Relaxed point defects in SmTh2Al6 (P6/mmm)

Each is one defect in a periodic cell, named by the atoms that it adds and removes. Nearby atoms may have rearranged, and its site needn't be the most stable one. Unless it was free, the lattice is the bulk crystal's, which may come from another functional.

One interstitial H atom (Al6HSmTh2), relaxed in r2SCAN with the lattice free:
10
Lattice="2.2063 3.8215 0.0002 2.2063 -3.8215 -0.0001 0.0001 0.0005 -12.3004" pbc="T T T"
Al 2.15 -1.399 -10.408
Al 2.15 1.148 -10.438
H 2.15 1.148 -8.507
Th 2.15 3.696 -8.283
Al 2.15 -1.4 -6.187
Al 2.15 1.148 -6.098
Th 2.15 3.696 -4.111
Al 2.15 -1.4 -2.036
Al 2.15 1.148 -2.016
Sm 2.15 3.696 -0.019
